Relaxed structures from a DFT study of an O vacancy near the interface of orthorhombic Hf0.5Zr0.5O2(100) on amorphous SiO2

They can include metastable forms and reference structures, such as a clean host or a free molecule. Learned potentials proposed many of the starting structures, and made any amorphous part.

A reaction's end (H2Hf25O173Si37Zr25), relaxed in HSE06:
262
Lattice="11.3069 0 0 0.0483 11.343 0 0 0 25.8547" pbc="T T T"
O 9.692 7.933 0.037
O 11.205 10.202 0.069
O 6.754 1.01 0.199
O 2.887 5.953 0.15
O 4.963 7.599 0.242
O 9.318 1.843 0.305
O 0.358 6.739 0.326
O 7.273 8.798 0.262
O 4.894 4.077 0.429
O 2.454 10.876 0.39
Zr 2.411 1.78 0.978
Zr 9.127 4.076 0.973
Hf 1.103 4.938 0.99
Hf 3.56 9.248 1.076
Zr 11.294 8.541 1.221
Zr 4.646 5.792 1.303
Zr 6.838 10.633 1.305
Hf 5.912 2.728 1.388
Hf 8.225 7.342 1.411
Hf 10.461 0.549 1.457
O 4.242 1.556 1.803
O 8.794 10.696 1.768
O 10.922 3.662 1.865
O 6.592 6.143 1.88
O 1.862 8.407 1.901
O 5.317 10.032 2.425
O 0.932 1.03 2.477
O 2.021 3.339 2.472
O 7.691 3.268 2.453
O 3.192 5.524 2.65
O 8.895 5.554 2.589
O 9.903 7.873 2.572
O 4.155 7.857 2.667
O 11.028 10.175 2.713
O 6.473 0.963 2.771
O 0.711 6.104 2.939
O 5.293 3.984 3.02
O 7.485 8.647 2.958
O 3.014 10.687 3.044
O 9.796 1.577 3.118
Zr 4.589 0.447 3.632
Zr 0.261 2.785 3.637
Zr 2.425 7.276 3.627
Zr 7.066 5.052 3.659
Zr 9.268 9.637 3.739
Hf 7.953 1.753 4.042
Hf 3.432 4.015 4.022
Hf 10.312 6.245 4.024
Hf 5.65 8.534 3.974
Hf 1.256 10.824 4.005
O 3.522 1.93 4.486
O 10.361 4.191 4.531
O 5.834 6.477 4.472
O 1.27 8.742 4.519
O 8.12 11.048 4.555
O 0.52 1.222 5.051
O 7.304 3.498 5.071
O 2.772 5.758 5.119
O 9.592 8.034 5.05
O 5.07 10.288 5.052
O 1.696 3.491 5.242
O 8.483 5.757 5.196
O 3.962 8.022 5.277
O 10.726 10.317 5.299
O 6.216 1.227 5.376
O 6.99 8.776 5.645
O 4.689 4.196 5.726
O 0.207 6.482 5.717
O 2.486 11.032 5.731
O 9.191 1.964 5.756
Zr 2.321 1.738 6.301
Zr 9.12 4.016 6.294
Zr 4.583 6.277 6.276
Zr 0.099 8.581 6.299
Zr 6.856 10.818 6.299
Hf 10.364 0.565 6.644
Hf 8.151 7.369 6.557
Hf 3.653 9.625 6.637
Hf 5.849 2.808 6.692
Hf 1.382 5.086 6.653
O 6.44 6.172 7.075
O 4.14 1.673 7.213
O 10.96 3.964 7.167
O 1.945 8.515 7.157
O 8.657 10.782 7.225
O 0.833 1.074 7.613
O 9.906 7.906 7.614
O 7.627 3.388 7.724
O 3.169 5.601 7.705
O 5.43 10.159 7.698
O 8.811 5.636 7.789
O 1.974 3.343 7.934
O 4.297 7.919 7.876
O 11.017 10.17 7.869
O 6.504 1.114 8.053
O 0.821 6.245 8.337
O 7.515 8.429 8.262
O 9.765 1.772 8.389
O 5.257 3.913 8.428
O 3.086 10.755 8.389
Zr 6.969 5.196 8.846
Zr 0.159 2.846 8.945
Zr 2.564 7.376 8.937
Zr 9.137 9.682 8.945
Zr 4.744 0.546 9.028
Hf 10.272 6.375 9.112
Hf 1.214 10.792 9.156
Hf 3.418 3.988 9.309
Hf 5.702 8.603 9.288
Hf 7.93 1.913 9.385
O 5.677 6.472 9.673
O 1.306 8.757 9.681
O 10.359 4.366 9.79
O 3.507 1.903 9.925
O 8.415 0.009 10.006
O 0.568 1.176 10.121
O 9.745 8.1 10.165
O 2.784 5.772 10.312
O 8.447 5.993 10.322
O 5.191 10.341 10.323
O 7.306 3.73 10.42
O 10.751 10.319 10.405
O 3.97 8.098 10.578
O 7.388 9.127 10.616
O 1.606 3.514 10.655
O 6.263 1.378 10.753
O 4.557 4.122 11.048
O 0.081 6.547 10.988
O 9.228 2.304 11.094
O 2.36 10.897 11.121
Zr 2.168 1.573 11.49
Zr 9.096 4.347 11.456
Zr 0.205 8.65 11.453
Hf 10.031 0.476 11.613
Zr 4.546 6.193 11.562
Hf 8.374 7.645 11.682
Zr 6.853 10.828 11.739
Hf 1.272 5.276 11.889
O 6.5 6.794 11.987
Hf 6.045 3.205 12.067
O 1.89 8.306 12.301
Hf 3.462 9.501 12.259
O 10.84 4.077 12.532
O 8.398 0.069 12.629
O 0.284 1.574 12.588
H 5.4 4.901 12.93
O 3.018 5.847 12.947
O 8.903 5.994 12.887
O 9.904 8.326 12.851
O 3.386 1.349 13.04
O 10.943 10.48 12.968
O 5.148 10.751 13.041
O 7.607 4.014 13.184
O 4.66 7.9 13.194
O 7.229 8.835 13.158
O 5.887 1.815 13.445
Si 0.189 2.923 13.435
O 1.75 3.453 13.442
Si 6.22 7.619 13.409
O 0.745 6.072 13.71
Si 4.696 0.797 13.822
Si 10.339 9.409 14.013
H 4.181 3.623 14.072
Si 7.938 5.396 14.054
O 2.752 9.992 14.098
Si 2.187 6.277 14.36
O 6.771 6.489 14.471
Si 2.861 3.649 14.677
O 10.848 2.687 14.847
O 0.327 8.863 14.789
Si 1.905 9.097 15.12
O 9.185 9.632 15.131
O 2.544 7.605 15.168
O 2.569 5.061 15.379
O 8.728 5.117 15.426
O 4.553 0.771 15.458
O 2.612 2.441 15.714
O 0.25 0.354 15.985
Si 10.904 1.803 16.197
Si 3.931 1.881 16.472
O 9.532 7.423 16.488
O 9.366 1.595 16.628
O 4.881 3.214 16.608
Si 9.214 9.004 16.642
O 1.812 9.706 16.64
Si 9.376 5.842 16.729
O 10.748 5.077 17.107
Si 0.539 10.566 17.139
O 0.386 2.665 17.308
O 7.358 3.094 17.329
O 7.785 9.189 17.442
O 10.461 9.73 17.392
Si 5.914 3.622 17.785
Si 8.573 2.211 17.886
O 3.59 1.396 17.977
O 8.508 5.599 18.046
Si 10.978 3.846 18.145
O 5.984 5.2 18.166
O 0.815 0.018 18.514
O 9.606 3.162 18.707
O 7.995 0.99 18.753
Si 7.06 8.938 18.905
Si 7.253 5.833 18.995
O 5.472 2.792 19.094
O 5.445 9.077 19.199
O 7.282 7.401 19.303
Si 4.204 1.853 19.42
O 0.588 4.314 19.363
O 1.249 6.881 19.697
O 7.779 9.968 19.918
Si 8.428 0.073 20.006
O 0.548 9.367 20.044
Si 0.302 10.945 19.972
O 10.054 11.258 20.056
O 4.717 0.548 20.188
O 7.397 5.053 20.396
Si 1.119 5.419 20.383
O 3.065 8.695 20.422
O 3.246 2.633 20.477
Si 1.521 8.221 20.569
Si 4.67 8.785 20.619
O 2.585 5.07 20.929
O 0.961 0.394 21.172
O 7.998 0.843 21.331
O 5.028 4.355 21.278
O 5.189 7.439 21.358
Si 3.516 3.898 21.486
Si 6.553 4.6 21.696
O 0.153 5.518 21.68
O 5.034 9.921 21.718
Si 4.677 0.149 21.759
O 1.019 7.943 22.089
O 7.199 3.233 22.24
O 3.244 0.402 22.397
Si 7.229 1.644 22.462
Si 1.67 0.612 22.591
O 5.744 1.025 22.595
O 6.514 5.762 22.825
Si 0.439 6.619 22.84
Si 5.472 7.005 22.896
O 3.301 3.666 23.076
O 1.36 2.082 23.191
O 4.104 6.648 23.659
O 10.399 6.737 23.713
O 1.226 10.869 23.7
O 8.084 1.404 23.815
O 1.623 6.22 23.844
O 6.173 8.198 23.76
Si 2.467 2.806 24.171
Si 2.841 6.909 24.672
O 3.285 1.694 24.988
O 2.689 8.432 25.182
Si 7.933 1.866 25.325
Si 10.201 6.396 25.299
Si 5.889 8.635 25.271
Si 1.143 11.043 25.287
O 1.849 3.526 25.537
O 10.693 4.758 25.563
O 7.441 3.361 25.691
O 5.22 10.056 25.668
O 0.588 1.162 25.812
O 8.651 5.845 25.838

A reaction's end (Hf25O173Si37Zr25), relaxed in HSE06:
260
Lattice="11.3069 0 0 0.0483 11.343 0 0 0 25.8547" pbc="T T T"
O 9.691 7.98 0.024
O 11.202 10.253 0.06
O 6.743 1.062 0.187
O 2.885 5.998 0.168
O 4.957 7.646 0.242
O 9.312 1.88 0.279
O 0.347 6.779 0.328
O 7.27 8.845 0.264
O 4.904 4.135 0.418
O 2.452 10.92 0.38
Zr 2.414 1.832 0.962
Zr 9.116 4.12 0.957
Hf 1.096 4.97 0.959
Hf 3.559 9.292 1.064
Zr 11.294 8.591 1.211
Zr 4.65 5.84 1.308
Zr 6.835 10.687 1.292
Hf 10.46 0.603 1.444
Hf 5.915 2.781 1.374
Hf 8.229 7.395 1.41
O 4.242 1.617 1.793
O 10.91 3.708 1.849
O 8.79 10.748 1.76
O 6.591 6.207 1.882
O 1.859 8.46 1.895
O 7.689 3.328 2.439
O 2.017 3.408 2.448
O 5.319 10.092 2.414
O 0.929 1.093 2.466
O 8.889 5.612 2.594
O 9.905 7.931 2.57
O 3.206 5.588 2.666
O 4.154 7.921 2.668
O 11.027 10.232 2.699
O 6.473 1.026 2.76
O 0.707 6.153 2.941
O 5.296 4.048 3.012
O 7.488 8.698 2.964
O 3.013 10.75 3.034
O 9.791 1.632 3.11
Zr 4.589 0.511 3.621
Zr 0.257 2.852 3.622
Zr 2.421 7.33 3.623
Zr 7.061 5.12 3.66
Zr 9.267 9.698 3.731
Hf 7.95 1.817 4.032
Hf 3.433 4.083 4.025
Hf 10.308 6.303 4.023
Hf 5.651 8.596 3.969
Hf 1.256 10.886 3.99
O 3.518 1.998 4.473
O 10.351 4.25 4.529
O 5.839 6.541 4.481
O 1.262 8.802 4.511
O 8.111 11.11 4.539
O 0.517 1.288 5.033
O 5.073 10.351 5.033
O 7.306 3.567 5.068
O 2.763 5.822 5.123
O 9.579 8.1 5.061
O 1.687 3.557 5.232
O 8.481 5.831 5.227
O 3.958 8.086 5.27
O 10.724 10.383 5.28
O 6.21 1.301 5.36
O 4.695 4.271 5.722
O 0.197 6.543 5.717
O 6.977 8.832 5.669
O 2.485 11.101 5.716
O 9.183 2.037 5.758
Zr 2.312 1.808 6.286
Zr 9.114 4.089 6.303
Zr 4.58 6.352 6.287
Zr 0.081 8.638 6.277
Zr 6.861 10.891 6.294
Hf 10.37 0.64 6.618
Hf 8.13 7.436 6.596
Hf 3.653 9.687 6.614
Hf 5.861 2.887 6.677
Hf 1.37 5.146 6.657
O 6.432 6.252 7.118
O 1.927 8.578 7.136
O 4.136 1.763 7.195
O 10.951 4 7.174
O 8.679 10.857 7.188
O 0.83 1.151 7.599
O 9.899 7.97 7.645
O 7.63 3.451 7.729
O 3.149 5.677 7.69
O 5.406 10.25 7.654
O 8.781 5.706 7.844
O 11.036 10.234 7.835
O 2 3.41 7.929
O 4.276 7.996 7.87
O 6.516 1.179 8.003
O 0.764 6.283 8.341
O 7.525 8.59 8.321
O 9.775 1.776 8.422
O 5.25 3.982 8.442
O 3.07 10.84 8.371
Zr 0.187 2.901 8.946
Zr 6.951 5.24 8.911
Zr 2.505 7.45 8.882
Zr 9.229 9.752 8.892
Zr 4.734 0.652 8.964
Hf 10.221 6.43 9.187
Hf 1.223 10.84 9.16
Hf 3.418 4.056 9.347
Hf 5.708 8.727 9.287
Hf 7.945 1.936 9.356
O 5.712 6.626 9.687
O 1.214 8.784 9.653
O 10.304 4.365 9.824
O 3.547 1.991 10
O 8.313 11.297 9.978
O 0.635 1.238 10.108
O 2.753 5.847 10.248
O 9.61 8.167 10.232
O 5.181 10.491 10.245
O 7.292 3.723 10.43
O 8.42 5.984 10.403
O 10.719 10.395 10.374
O 3.9 8.233 10.539
O 1.598 3.571 10.582
O 6.213 1.469 10.656
O 7.042 8.99 10.936
O 11.327 6.561 11.02
O 9.16 2.236 11.148
O 4.633 4.305 11.115
O 2.264 10.873 11.116
Zr 4.46 6.451 11.444
Zr 0.132 8.678 11.447
Zr 2.167 1.591 11.518
Zr 9.06 4.293 11.5
Hf 9.994 0.436 11.679
Zr 6.744 10.973 11.699
Hf 8.241 7.575 11.831
Hf 1.251 5.268 11.867
Hf 5.916 3.055 12.053
O 6.384 6.432 12.152
O 1.824 8.279 12.283
Hf 3.345 9.546 12.328
O 10.869 4.005 12.52
O 0.271 1.505 12.608
O 8.444 11.189 12.608
O 3.019 5.867 12.806
O 9.896 8.191 12.882
O 10.949 10.343 12.949
O 3.451 0.989 12.961
O 8.764 5.816 12.993
O 5.181 10.441 13.092
O 6.03 1.363 13.174
O 1.926 3.295 13.186
O 7.37 3.858 13.246
O 4.622 7.803 13.165
Si 0.328 2.899 13.416
O 7.298 8.34 13.512
Si 6.108 7.302 13.562
Si 4.77 0.542 13.802
O 0.846 5.815 13.798
Si 10.339 9.282 14.025
Si 7.781 5.193 14.149
Si 3.405 3.501 14.23
O 2.714 9.858 14.195
Si 2.329 6.095 14.335
O 6.473 6.09 14.612
O 0.314 8.721 14.811
O 11.086 2.693 14.87
O 3.036 4.87 15.095
O 9.208 9.595 15.136
O 2.539 7.429 15.203
Si 1.881 8.914 15.19
O 4.736 0.666 15.426
O 2.893 2.402 15.396
O 8.656 5.009 15.489
O 0.371 0.295 15.994
Si 11.089 1.778 16.197
Si 4.068 1.862 16.344
O 5.081 3.139 16.523
O 9.518 7.353 16.461
O 9.53 1.602 16.586
Si 9.218 8.941 16.633
Si 9.394 5.767 16.73
O 1.78 9.536 16.703
O 10.784 4.999 17.046
Si 0.553 10.49 17.154
O 0.559 2.637 17.323
O 7.501 3.057 17.346
O 7.794 9.146 17.431
O 10.455 9.681 17.392
Si 6.036 3.562 17.753
O 3.623 1.444 17.855
Si 8.716 2.158 17.86
Si 11.085 3.81 18.12
O 8.623 5.567 18.119
O 6.09 5.138 18.152
O 0.853 11.317 18.516
O 8.122 0.913 18.681
O 9.745 3.085 18.71
Si 7.078 8.91 18.895
O 5.537 2.732 19.044
Si 7.323 5.801 19.007
O 5.466 9.058 19.184
Si 4.212 1.855 19.325
O 0.656 4.338 19.338
O 7.299 7.373 19.29
O 1.282 6.894 19.697
O 7.792 9.947 19.909
Si 8.457 0.046 19.994
Si 0.319 10.931 19.991
O 4.642 0.527 20.114
O 0.569 9.358 20.079
O 10.073 11.212 20.14
O 3.277 2.668 20.387
O 7.452 5.063 20.43
Si 1.16 5.431 20.379
O 3.093 8.71 20.42
Si 1.559 8.222 20.581
Si 4.697 8.794 20.609
O 2.627 5.093 20.93
O 0.997 0.419 21.151
O 5.072 4.346 21.234
O 7.98 0.878 21.268
Si 3.557 3.898 21.436
O 5.206 7.454 21.366
Si 4.667 0.17 21.697
Si 6.577 4.612 21.706
O 0.187 5.521 21.676
O 5.066 9.949 21.687
O 1.077 7.934 22.104
O 7.229 3.256 22.267
O 3.258 0.413 22.39
Si 7.23 1.66 22.426
O 5.731 1.073 22.508
Si 1.686 0.636 22.578
O 6.502 5.767 22.841
Si 0.461 6.619 22.841
Si 5.474 7.021 22.904
O 3.343 3.654 23.029
O 1.377 2.109 23.173
O 4.101 6.678 23.666
O 10.412 6.767 23.7
O 1.227 10.905 23.691
O 8.058 1.389 23.795
O 6.179 8.216 23.764
O 1.624 6.214 23.87
Si 2.49 2.837 24.142
Si 2.839 6.938 24.677
O 3.298 1.734 24.982
O 2.679 8.464 25.177
Si 7.927 1.899 25.295
Si 10.199 6.441 25.288
Si 5.889 8.674 25.267
Si 1.142 11.09 25.277
O 1.861 3.572 25.502
O 10.686 4.798 25.544
O 7.445 3.4 25.661
O 5.219 10.097 25.653
O 0.591 1.211 25.799
O 8.65 5.895 25.838
